Relaxed surfaces of Ag2CdSnS4 (I-42m)

Miller indices refer to the conventional cell with roughly a = 5.7 Å, c = 11.8 Å. A slab's termination, or an adsorbate's site, needn't be the most stable one. Unless it was free, the lattice is the bulk crystal's, which may come from another functional.

A (001) slab (6 Ag, 3 Cd, 12 S and 3 Sn atoms), relaxed in r2SCAN+rVV10:
24
Lattice="5.7032 0 0 0 5.7032 0 0 0 32.2401" pbc="T T F"
Ag 0 2.852 8.396
S 3.978 1.297 8.675
S 1.725 4.407 8.675
Cd 0 0 10.111
Sn 2.852 2.852 10.176
S 1.435 1.514 11.616
S 4.268 4.189 11.616
Ag 2.852 0 13.061
Ag 0 2.852 13.227
S 4.309 1.343 14.673
S 1.394 4.36 14.673
Sn 0 0 16.12
Cd 2.852 2.852 16.12
S 1.394 1.343 17.567
S 4.309 4.36 17.567
Ag 0 2.852 19.013
Ag 2.852 0 19.179
S 4.268 1.514 20.624
S 1.435 4.189 20.624
Cd 0 0 22.129
Sn 2.852 2.852 22.064
S 1.725 1.297 23.565
S 3.978 4.407 23.565
Ag 0 2.852 23.844

A (101) slab (12 Ag, 6 Cd, 24 S and 6 Sn atoms), relaxed in r2SCAN+rVV10 with the first 22 atoms held:
48
Lattice="7.1852 0 0 -2.6583 10.4696 0 0 0 29.8275" pbc="T T F"
S 0.11 1.568 11.631
S 2.374 6.803 11.631
Cd 4.922 0.979 12.343
Cd 0 6.213 12.343
S 3.725 3.112 13.054
S -1.197 8.347 13.054
Ag 1.329 2.532 13.628
Ag 3.593 7.767 13.628
S 0.02 4.589 14.305
S 2.283 9.824 14.305
Sn 4.922 4.085 14.914
Sn 0 9.32 14.914
S 1.461 0.859 15.523
S 3.725 6.094 15.523
Ag 6.251 0.404 16.199
Ag 1.329 5.639 16.199
S 5.032 2.547 16.773
S 0.11 7.781 16.773
Cd 2.658 1.957 17.485
Cd 4.922 7.192 17.485
S 1.461 4.09 18.197
S 3.725 9.325 18.197
S 1.145 7.738 7.62
S 5.913 2.383 7.938
Cd 6.702 0.219 8.427
S 2.105 3.81 8.887
Ag -0.529 6.661 8.895
S 4.581 8.506 9.144
Ag 3.658 1.977 9.172
Sn 2.169 8.193 9.666
Sn 0.013 3.243 9.84
S 1.107 10.307 10.419
S 5.807 5.11 10.516
Ag 3.291 4.473 10.967
Ag -1.367 9.849 10.962
Ag 6.237 3.367 18.855
Ag 1.378 8.56 18.856
S 2.807 0.285 19.384
S 4.862 5.507 19.381
Sn 0.466 0.073 19.963
Sn 2.622 4.791 20.177
S 1.246 6.812 20.739
Ag 4.15 1.901 20.789
S 6.574 1.954 20.873
Ag -1.291 7.112 20.867
Cd 3.112 8.103 21.396
S -2.036 9.144 22.018
S 2.838 3.536 22.09

A (112) slab (8 Ag, 4 Cd, 16 S and 4 Sn atoms), relaxed in r2SCAN+rVV10 with the first 8 atoms held:
32
Lattice="7.1852 0 0 0 8.0655 0 0 0 27.6382" pbc="T T F"
S 2.769 4.033 13.763
S 2.678 0 13.897
S 6.383 1.936 13.875
S 6.383 6.13 13.875
Sn 0.395 0 14.687
Ag 3.987 2.016 14.687
Cd 0.395 4.033 14.687
Ag 3.987 6.049 14.687
S 0.229 0 7.03
S 4.079 1.909 6.985
S 4.079 6.157 6.985
Sn 5.232 0 7.974
Ag 1.885 1.488 8.069
Ag 1.885 6.577 8.069
Cd 4.536 4.033 8.151
S 5.059 0 10.408
S 1.499 2.117 10.474
S 1.499 5.949 10.474
S 4.983 4.033 10.617
Cd 2.678 0 11.329
Ag 6.312 1.969 11.34
Ag 6.312 6.097 11.34
Sn 2.683 4.033 11.364
S 0.545 0 17.112
S 4.197 2.168 17.247
S 0.32 4.033 17.199
S 4.197 5.898 17.247
Ag 1.807 2.128 17.465
Ag 1.807 5.938 17.465
Cd 5.264 0 17.581
Sn 5.367 4.033 18.434
S 5.479 4.033 20.657

A (211) slab (10 Ag, 5 Cd, 20 S and 5 Sn atoms), relaxed in r2SCAN+rVV10 with the first 14 atoms held:
40
Lattice="7.1852 0 0 0.3948 10.7946 0 0 0 26.474" pbc="T T F"
S 2.548 2.447 11.286
Ag 3.987 8.535 11.564
S 1.592 9.318 11.792
Sn 2.658 4.685 12.188
S 0.375 5.419 12.483
Ag 1.329 0.836 12.811
S 6.118 1.559 13.189
Cd 0.395 7.781 13.435
S 5.206 8.639 13.78
Ag 6.251 3.932 14.058
S 3.855 4.715 14.286
Sn 4.922 0.083 14.682
S 2.639 0.816 14.977
Ag 3.987 7.028 15.305
S 2.591 3.91 7.315
Sn 4.446 2.316 7.532
S 1.419 10.735 7.952
S 7.376 7.159 8.56
Ag 3.681 10.627 8.636
Cd 2.254 5.807 8.821
Ag 1.371 2.299 8.882
S 6.105 3.177 9.221
Sn 0.482 9.299 9.624
Ag 6.382 5.508 10.187
S 5.416 10.095 10.164
S 3.882 6.144 10.7
Cd 5.008 1.771 10.976
S 1.573 7.821 15.754
Cd 2.646 3.159 16.03
S 0.223 4.084 16.319
S 6.342 0.206 16.641
Ag 2.124 10.042 16.814
Ag 5.646 2.632 17.247
Sn 0.475 6.298 17.331
S 5.38 7.254 17.477
Cd 5.021 9.692 17.924
S 3.476 2.432 18.363
Ag 3.521 6.335 18.567
S 2.881 0.44 18.76
S 1.387 6.125 19.474

A (110) slab (6 Ag, 3 Cd, 12 S and 3 Sn atoms), relaxed in r2SCAN+rVV10:
24
Lattice="7.1852 0 0 -2.6583 6.6753 0 0 0 26.4983" pbc="T T F"
S 3.43 2.734 7.07
Ag 4.025 0.657 7.93
S -0.069 2.518 8.905
Sn 2.273 3.18 9.047
S 2.191 5.632 9.32
Cd 6.997 0.199 9.687
Ag 5.879 2.998 11.034
S 3.365 2.531 11.144
Ag 3.55 0.036 11.241
S -1.435 5.654 11.338
S -0.207 2.252 13.249
Cd 2.14 3.277 13.249
S 2.212 5.827 13.249
Sn 4.534 6.502 13.249
S -1.435 5.654 15.161
Ag 3.55 0.036 15.257
S 3.365 2.531 15.355
Ag 5.879 2.998 15.464
Cd 6.997 0.199 16.811
S 2.191 5.632 17.178
Sn 2.273 3.18 17.451
S -0.069 2.518 17.593
Ag 4.025 0.657 18.568
S 3.43 2.734 19.428

A (215) slab (24 Ag, 12 Cd, 48 S and 12 Sn atoms), relaxed in r2SCAN+rVV10 with the first 36 atoms held:
96
Lattice="10.8018 0 0 -4.2542 20.5875 0 0 0 24.8374" pbc="T T F"
S 2.998 6.174 10.484
S 6.272 16.468 10.484
Sn 4.517 8.043 10.679
Sn -3.011 18.337 10.679
S -0.912 4.768 10.944
S 2.362 15.062 10.944
Ag 0.621 6.774 11.114
Ag 3.895 17.068 11.114
S 5.949 3.529 11.249
S -1.579 13.823 11.249
Cd 7.528 5.505 11.549
Cd 0 15.799 11.549
S 1.979 2.332 11.779
S 5.253 12.626 11.779
Ag 3.633 4.237 11.984
Ag 6.907 14.53 11.984
S 9.02 1.099 12.224
S 1.492 11.393 12.224
Sn -0.263 2.968 12.419
Sn 3.011 13.261 12.419
S 8.384 9.986 12.683
S 0.856 20.28 12.683
Ag 6.644 1.699 12.854
Ag -0.884 11.993 12.854
S 4.443 8.748 12.989
S -3.085 19.041 12.989
Cd 2.749 0.43 13.288
Cd 6.022 10.724 13.288
S 0.473 7.551 13.518
S 3.747 17.844 13.518
Ag 2.127 9.455 13.723
Ag 5.401 19.749 13.723
S 7.515 6.317 13.963
S -0.013 16.611 13.963
Sn 9.034 8.186 14.158
Sn 1.506 18.48 14.158
S 5.322 4.271 7.344
S -2.16 14.469 7.255
S 1.364 3.241 7.532
S 4.326 14.844 7.677
Cd 6.383 13.663 8.112
Sn 5.167 17.214 8.14
S 8.235 1.956 8.219
S 0.762 12.104 8.189
Cd 3.07 4.666 8.447
Ag 6.281 6.038 8.538
Ag -1.472 16.316 8.499
S 7.635 11.364 8.644
Ag 2.432 13.739 8.75
S 4.459 0.829 8.843
Ag -0.623 3.342 8.877
Sn 6.05 2.595 8.964
S 3.783 9.612 9.031
Sn -1.326 12.936 8.968
Ag 2.106 1.631 9.226
S 3.32 18.684 9.238
S -3.625 20.044 9.151
S -0.141 8.409 9.454
Ag 5.358 11.356 9.67
Cd 9.034 0.112 9.763
Cd 1.421 10.252 9.864
Ag 8.668 9.57 10.142
S -0.689 17.812 10.133
S 6.867 7.595 10.194
Ag 1.244 19.648 10.234
S 6.989 15.285 14.36
S 3.889 4.847 14.458
Cd 1.568 5.568 14.554
S -0.198 3.732 14.748
Ag 5.209 7.013 14.786
S 3.065 13.818 14.781
Ag -2.387 17.367 14.835
Ag 8.158 4.147 14.884
Ag 0.69 14.451 14.881
Cd 4.582 15.856 14.921
S -1.071 12.853 15.318
S 6.583 2.407 15.367
Ag 0.633 1.568 15.629
S 6.261 11.632 15.632
S 3.037 1.253 15.662
Ag 3.848 11.534 15.712
Cd 7.386 0.217 16.087
Cd -0.483 10.657 16.145
S 2.027 10.077 16.255
Sn 7.524 13.768 16.35
S 5.618 20.416 16.329
Sn 4.393 3.268 16.439
Ag 6.29 9.267 16.391
S 8.855 8.697 16.506
S 1.622 18.91 16.516
Ag -0.832 19.602 16.53
Sn 6.369 18.163 16.798
S 2.459 8.122 16.989
S 4.453 7.763 17.063
S 4.699 16.666 17.336
S -2.198 17.791 17.38

A (215) slab (24 Ag, 12 Cd, 48 S and 12 Sn atoms), relaxed in r2SCAN+rVV10 with the first 36 atoms held:
96
Lattice="10.8018 0 0 -4.2542 20.5875 0 0 0 24.8374" pbc="T T F"
S 2.998 6.174 10.484
S 6.272 16.468 10.484
Sn 4.517 8.043 10.679
Sn -3.011 18.337 10.679
S -0.912 4.768 10.944
S 2.362 15.062 10.944
Ag 0.621 6.774 11.114
Ag 3.895 17.068 11.114
S 5.949 3.529 11.249
S -1.579 13.823 11.249
Cd 7.528 5.505 11.549
Cd 0 15.799 11.549
S 1.979 2.332 11.779
S 5.253 12.626 11.779
Ag 3.633 4.237 11.984
Ag 6.907 14.53 11.984
S 9.02 1.099 12.224
S 1.492 11.393 12.224
Sn -0.263 2.968 12.419
Sn 3.011 13.261 12.419
S 8.384 9.986 12.683
S 0.856 20.28 12.683
Ag 6.644 1.699 12.854
Ag -0.884 11.993 12.854
S 4.443 8.748 12.989
S -3.085 19.041 12.989
Cd 2.749 0.43 13.288
Cd 6.022 10.724 13.288
S 0.473 7.551 13.518
S 3.747 17.844 13.518
Ag 2.127 9.455 13.723
Ag 5.401 19.749 13.723
S 7.515 6.317 13.963
S -0.013 16.611 13.963
Sn 9.034 8.186 14.158
Sn 1.506 18.48 14.158
S 5.31 4.247 7.347
S -2.154 14.485 7.251
S 1.301 3.308 7.548
S 4.327 14.857 7.664
Cd 6.383 13.679 8.094
Sn 5.197 17.224 8.111
S 8.191 1.909 8.218
S 0.764 12.114 8.192
Cd 3.064 4.666 8.446
Ag 6.27 6.017 8.538
Ag -1.463 16.329 8.497
S 7.635 11.381 8.608
Ag 2.434 13.755 8.737
S 4.404 0.824 8.904
Ag 10.097 3.319 8.874
Sn 6.017 2.568 8.975
S 3.783 9.623 9.042
Sn -1.325 12.95 8.963
Ag 2.048 1.672 9.213
S 3.329 18.653 9.238
S -3.631 20.045 9.153
S -0.173 8.433 9.491
Ag 5.384 11.353 9.67
Cd 9.027 0.092 9.775
Cd 1.418 10.257 9.862
Ag 8.612 9.596 10.128
S -0.686 17.817 10.14
S 6.863 7.586 10.181
Ag 1.275 19.641 10.233
S 6.992 15.287 14.362
S 3.888 4.858 14.456
Cd 1.56 5.554 14.535
S -0.201 3.724 14.751
Ag 5.211 7.023 14.794
S 3.067 13.822 14.78
Ag -2.387 17.371 14.837
Ag 8.159 4.149 14.886
Ag 0.694 14.455 14.883
Cd 4.585 15.858 14.921
S -1.067 12.856 15.317
S 6.579 2.411 15.365
Ag 0.633 1.559 15.631
S 6.272 11.64 15.629
S 3.038 1.258 15.659
Ag 3.861 11.551 15.722
Cd 7.381 0.221 16.085
Cd -0.475 10.661 16.141
S 2.04 10.086 16.245
S 5.613 20.416 16.331
Sn 4.39 3.275 16.433
Ag 6.31 9.279 16.4
Sn 7.531 13.775 16.353
S 8.868 8.698 16.507
S 1.619 18.914 16.516
Ag -0.836 19.607 16.529
Sn 6.367 18.163 16.798
S 2.479 8.153 17.024
S 4.473 7.782 17.072
S 4.697 16.667 17.337
S -2.2 17.797 17.382

A (323) slab (14 Ag, 7 Cd, 28 S and 7 Sn atoms), relaxed in r2SCAN+rVV10 with the first 22 atoms held:
56
Lattice="10.8018 0 0 -5.0421 12.1884 0 0 0 24.5001" pbc="T T F"
Sn 9.296 0.711 10.322
S 6.036 4.448 10.564
Ag 5.401 2.001 10.689
S 2.275 5.715 10.902
Cd 1.506 3.291 11.056
S -1.695 7 11.151
Ag 8.412 4.581 11.423
S 5.166 8.191 11.607
Sn 4.517 5.871 11.791
S 1.256 9.608 12.033
Ag 0.621 7.161 12.158
S -2.504 10.875 12.371
Cd -3.274 8.451 12.525
S 4.328 12.16 12.62
Ag 3.633 9.741 12.893
S 5.429 1.163 13.077
Sn -0.263 11.031 13.26
S 1.519 2.58 13.502
Ag 0.884 0.133 13.627
S 8.56 3.846 13.841
Cd 7.791 1.423 13.995
S 4.59 5.131 14.09
S 3.826 5.022 7.084
S -0.056 6.722 7.484
Sn 2.276 3.212 7.593
S 6.998 7.802 7.866
S 3.036 8.959 8.344
Ag -0.223 4.56 8.428
Cd 5.746 5.768 8.429
Ag 2.297 6.637 8.388
S -0.999 10.248 8.705
Sn -1.613 7.948 8.894
S 5.786 11.599 8.998
Ag 5.275 9.231 9.204
S 7.117 0.663 9.362
Cd 1.401 10.386 9.545
S 3.1 1.941 9.621
Ag -2.706 11.724 9.851
S -0.842 3.061 10.183
Ag 3.819 2.543 14.562
Ag 7.032 5.539 14.585
S 0.7 6.355 14.594
Sn 0.012 4.002 14.831
Cd 3.097 7.034 14.838
S 7.338 7.911 15.004
Ag -1.051 7.94 15.151
S 3.84 9.298 15.45
S -0.093 10.25 15.545
Ag 2.306 11.146 15.904
S -3.889 11.442 16.049
Cd 3.491 0.005 16.315
S 7.043 1.288 16.514
Ag 0.276 1.317 16.699
S 5.035 1.891 16.747
Sn 6.04 9.134 16.807
S -0.091 3.575 17.127

A (103) slab (8 Ag, 4 Cd, 16 S and 4 Sn atoms), relaxed in r2SCAN+rVV10 with the first 12 atoms held:
32
Lattice="5.7032 0 0 -2.8516 10.4186 0 0 0 27.0133" pbc="T T F"
S 1.483 6.396 11.268
Ag 2.852 8.486 11.675
S 4.22 0.063 12.148
Cd 0 2.106 12.489
S 4.22 4.149 12.83
Ag 0 6.144 13.303
S -1.369 8.234 13.71
Sn 0 10.183 14.117
S 1.483 1.713 14.523
Ag 2.852 3.803 14.93
S 1.369 5.798 15.403
Cd 2.852 7.841 15.744
S 1.502 7.254 7.337
S 4.486 0.816 7.663
Sn 2.44 9.13 8.3
S 4.067 4.758 8.791
Ag -0.323 2.658 9.032
Cd -0.083 6.671 9.215
S -1.325 8.952 9.678
Ag 3.24 0.52 9.815
S 1.612 2.416 10.523
Sn 2.87 4.471 10.842
S 1.521 9.991 15.994
Ag 0.36 1.468 16.842
S 4.365 3.519 16.957
Sn -0.074 5.552 17.346
S -1.151 7.712 17.689
Ag -0.105 10.369 17.699
Cd 2.414 3.082 18.528
Ag 2.797 6.628 18.813
S 1.247 1.051 19.138
S 1.103 5.124 19.42

A (101) slab (12 Ag, 6 Cd, 24 S and 6 Sn atoms), relaxed in r2SCAN+rVV10:
48
Lattice="5.7032 0 0 0 13.1901 0 0 0 29.8275" pbc="T T F"
S 0.915 4.296 7.626
S 4.092 11.29 7.976
Cd 5.676 12.972 8.52
S 4.256 7.109 8.762
Ag 2.717 3.615 8.947
Ag 5.273 9.269 9.108
S 1.943 0.88 9.264
Sn 0.026 5.376 9.516
Sn 2.869 11.91 9.997
S 1.499 10.008 10.497
S 4.428 3.541 10.59
Ag 3.141 7.941 10.798
Ag 0.125 1.503 11.007
S 1.358 6.188 11.439
S 4.422 12.662 11.688
Cd 2.806 4.338 12.373
Cd 0.044 10.618 12.532
S 4.165 8.736 13.011
S 1.423 2.279 13.077
Ag 5.652 6.691 13.43
Ag 2.899 0.299 13.579
S 1.597 11.425 14.337
S 4.263 4.837 14.433
Sn 5.699 2.957 14.906
Sn 2.847 9.43 14.922
S 1.411 7.55 15.395
S 4.448 0.962 15.491
Ag 0.048 12.089 16.248
Ag 2.8 5.696 16.397
S 1.314 3.651 16.816
S 4.275 10.109 16.751
Cd 2.896 1.769 17.296
Cd 5.658 8.049 17.454
S 1.571 12.916 18.14
S 4.209 6.2 18.388
Ag 2.977 10.884 18.821
Ag 0.289 4.446 19.029
S 1.577 8.846 19.237
S 4.35 2.379 19.33
Sn 0.017 0.477 19.83
Sn 2.878 7.011 20.312
S 4.795 11.508 20.564
Ag 2.421 3.118 20.719
Ag 5.569 8.772 20.88
S 1.404 5.278 21.066
Cd 2.824 12.606 21.308
S 1.24 1.097 21.851
S 3.766 8.091 22.202

A (102) slab (10 Ag, 5 Cd, 20 S and 5 Sn atoms), relaxed in r2SCAN+rVV10:
40
Lattice="5.7032 0 0 0 16.479 0 0 0 22.7711" pbc="T T F"
S 4.243 2.177 6.729
S 4.475 10.386 6.887
S 4.254 6.445 7.304
S 4.217 14.57 7.37
Ag 5.165 4.155 7.731
Cd 5.406 0.34 7.752
Ag 5.4 12.445 7.878
Sn 5.283 8.464 7.957
Ag 3.211 2.24 8.962
Ag 3.339 10.479 9.126
S 1.547 8.511 9.294
Sn 2.886 14.571 9.345
S 1.631 0.155 9.386
S 1.367 4.123 9.398
Cd 2.763 6.191 9.38
S 1.67 12.468 9.374
S 4.289 2.319 11.334
S 4.334 14.636 11.323
Ag 0.085 0.297 11.385
Sn 0.001 4.292 11.386
S 4.289 6.264 11.438
Ag 0.085 8.287 11.386
S 4.334 10.426 11.448
Cd 0.082 12.531 11.386
Cd 2.763 2.393 13.391
S 1.367 4.461 13.373
S 1.631 8.428 13.385
Sn 2.886 10.492 13.426
S 1.67 12.595 13.397
S 1.547 0.073 13.477
Ag 3.339 14.584 13.645
Ag 3.211 6.344 13.809
Sn 5.283 0.12 14.814
Ag 5.4 12.618 14.893
Ag 5.165 4.429 15.04
Cd 5.406 8.244 15.019
S 4.217 10.493 15.401
S 4.254 2.139 15.467
S 4.475 14.677 15.884
S 4.243 6.407 16.042

A (321) slab (14 Ag, 7 Cd, 28 S and 7 Sn atoms), relaxed in r2SCAN+rVV10 with the first 22 atoms held:
56
Lattice="7.1852 0 0 3.0531 17.1687 0 0 0 25.2009" pbc="T T F"
S 1.197 0.296 10.605
Sn 7.58 9.733 10.728
S 5.297 10.501 10.914
Ag 1.329 2.771 11.12
S 6.118 3.579 11.232
Cd 5.317 12.977 11.512
S 2.943 13.875 11.729
Ag 6.251 6.015 11.904
S 3.855 6.785 12.173
Sn 3.053 16.221 12.296
S 7.955 16.99 12.482
Ag 3.987 9.259 12.688
S 8.777 10.067 12.8
Cd 4.922 2.297 13.08
S 2.548 3.195 13.297
Ag 8.909 12.504 13.472
S 6.513 13.273 13.741
Sn 2.658 5.541 13.864
S 7.56 6.31 14.05
Ag 6.646 15.748 14.256
S 4.25 16.556 14.368
Cd 7.58 8.786 14.648
S 5.918 4.754 7.426
S 2.952 14.688 7.622
S 3.433 7.645 7.734
Ag 0.916 4.311 8.137
Sn 4.799 13.134 8.072
S 4.747 0.988 8.337
Ag 5.583 7.089 8.588
Cd 9.829 16.805 8.794
Sn 5.025 3.263 9.085
S 8.91 10.821 9.067
Ag 3.908 9.465 9.183
Ag 8.896 13.304 9.388
S 2.771 4.044 9.539
S 6.473 14.228 9.628
Cd 2.718 6.595 9.886
S 7.437 7.378 10.147
Ag 6.749 16.702 10.164
S 5.143 9.666 14.888
Ag 1.28 1.894 15.114
S 6.06 2.695 15.348
Sn 5.406 12.011 15.542
S 3.114 12.918 15.589
S 4.008 5.899 15.829
Cd 9.714 15.369 15.75
Ag 6.57 5.052 16.037
Ag 3.361 8.404 16.03
S 7.604 16.254 16.587
Ag 8.455 12.067 16.767
S 8.354 8.385 17.105
Sn 4.822 1.493 17.159
Cd 2.235 4.706 17.19
S 2.459 2.25 17.334
S 6.315 12.099 17.689
S 7.758 6.477 17.789

A (321) slab (28 Ag, 14 Cd, 56 S and 14 Sn atoms), relaxed in r2SCAN+rVV10 with the first 42 atoms held:
112
Lattice="14.3703 0 0 3.0531 17.1687 0 0 0 25.3758" pbc="T T F"
Sn 7.58 9.733 10.728
Sn 14.765 9.733 10.728
S 5.297 10.501 10.914
S 12.482 10.501 10.914
Ag 1.329 2.771 11.12
Ag 8.514 2.771 11.12
S 6.118 3.579 11.232
S 13.304 3.579 11.232
Cd 5.317 12.977 11.512
Cd 12.502 12.977 11.512
S 2.943 13.875 11.729
S 10.128 13.875 11.729
Ag 6.251 6.015 11.904
Ag 13.436 6.015 11.904
S 3.855 6.785 12.173
S 11.04 6.785 12.173
Sn 3.053 16.221 12.296
Sn 10.238 16.221 12.296
S 7.955 16.99 12.482
S 15.14 16.99 12.482
Ag 3.987 9.259 12.688
Ag 11.173 9.259 12.688
S 8.777 10.067 12.8
S 15.962 10.067 12.8
Cd 4.922 2.297 13.08
Cd 12.107 2.297 13.08
S 2.548 3.195 13.297
S 9.733 3.195 13.297
Ag 8.909 12.504 13.472
Ag 16.094 12.504 13.472
S 6.513 13.273 13.741
S 13.698 13.273 13.741
Sn 2.658 5.541 13.864
Sn 9.843 5.541 13.864
S 7.56 6.31 14.05
S 14.745 6.31 14.05
Ag 6.646 15.748 14.256
Ag 13.831 15.748 14.256
S 4.25 16.556 14.368
S 11.435 16.556 14.368
Cd 7.58 8.786 14.648
Cd 14.765 8.786 14.648
S 13.044 4.787 7.549
S 6.207 4.924 7.635
S 10.165 14.741 7.658
S 2.976 14.765 7.653
S 3.445 7.6 7.775
S 10.556 7.604 7.831
Sn 11.998 13.164 8.05
Sn 4.818 13.202 8.059
Ag 0.857 4.296 8.227
S 4.855 1.078 8.293
S 11.965 1.023 8.354
Ag 5.563 7.106 8.644
Ag 12.705 7.082 8.656
Cd 9.919 16.901 8.795
Cd 17.066 16.906 8.823
Sn 5.127 3.374 9.032
S 8.937 10.825 9.089
S 16.132 10.805 9.078
Sn 12.004 3.308 9.173
S 9.694 3.911 9.231
Ag 3.909 9.42 9.207
Ag 11.071 9.414 9.24
Ag 16.129 13.296 9.34
Ag 8.905 13.318 9.363
S 2.8 3.99 9.504
S 13.695 14.197 9.635
S 6.494 14.253 9.654
Cd 9.81 6.333 9.888
Cd 2.683 6.5 9.911
S 14.617 7.381 10.144
Ag 13.99 16.673 10.102
Ag 6.872 16.756 10.084
S 7.434 7.386 10.169
S 1.283 0.259 10.645
S 8.465 0.26 10.653
S 5.107 9.638 14.932
S 12.325 9.654 14.882
Ag 8.338 1.934 15.063
Ag 1.433 1.9 15.215
S 13.291 2.655 15.348
S 5.988 2.719 15.373
Sn 5.3 11.997 15.428
Sn 12.591 11.994 15.526
S 10.277 12.856 15.629
S 3.074 12.97 15.627
Cd 16.85 15.465 15.714
S 3.984 5.943 15.838
Cd 9.779 15.327 15.759
S 11.174 5.897 15.851
Ag 13.734 5.041 16.018
Ag 10.551 8.402 16.037
Ag 6.549 5.054 16.06
Ag 3.277 8.404 16.05
S 7.747 16.447 16.518
S 14.741 16.273 16.624
Ag 8.455 11.856 16.766
Ag 15.621 12.021 16.763
Sn 11.913 1.533 17.049
S 8.352 8.439 17.101
S 15.468 8.401 17.131
Cd 2.228 4.711 17.219
Cd 9.342 4.756 17.169
S 9.587 2.281 17.269
Ag 6.907 14.372 17.253
S 2.533 2.298 17.438
Sn 5.017 1.77 17.543
S 6.25 12.114 17.647
S 13.481 12.088 17.683
S 7.71 6.545 17.805
S 14.906 6.47 17.791
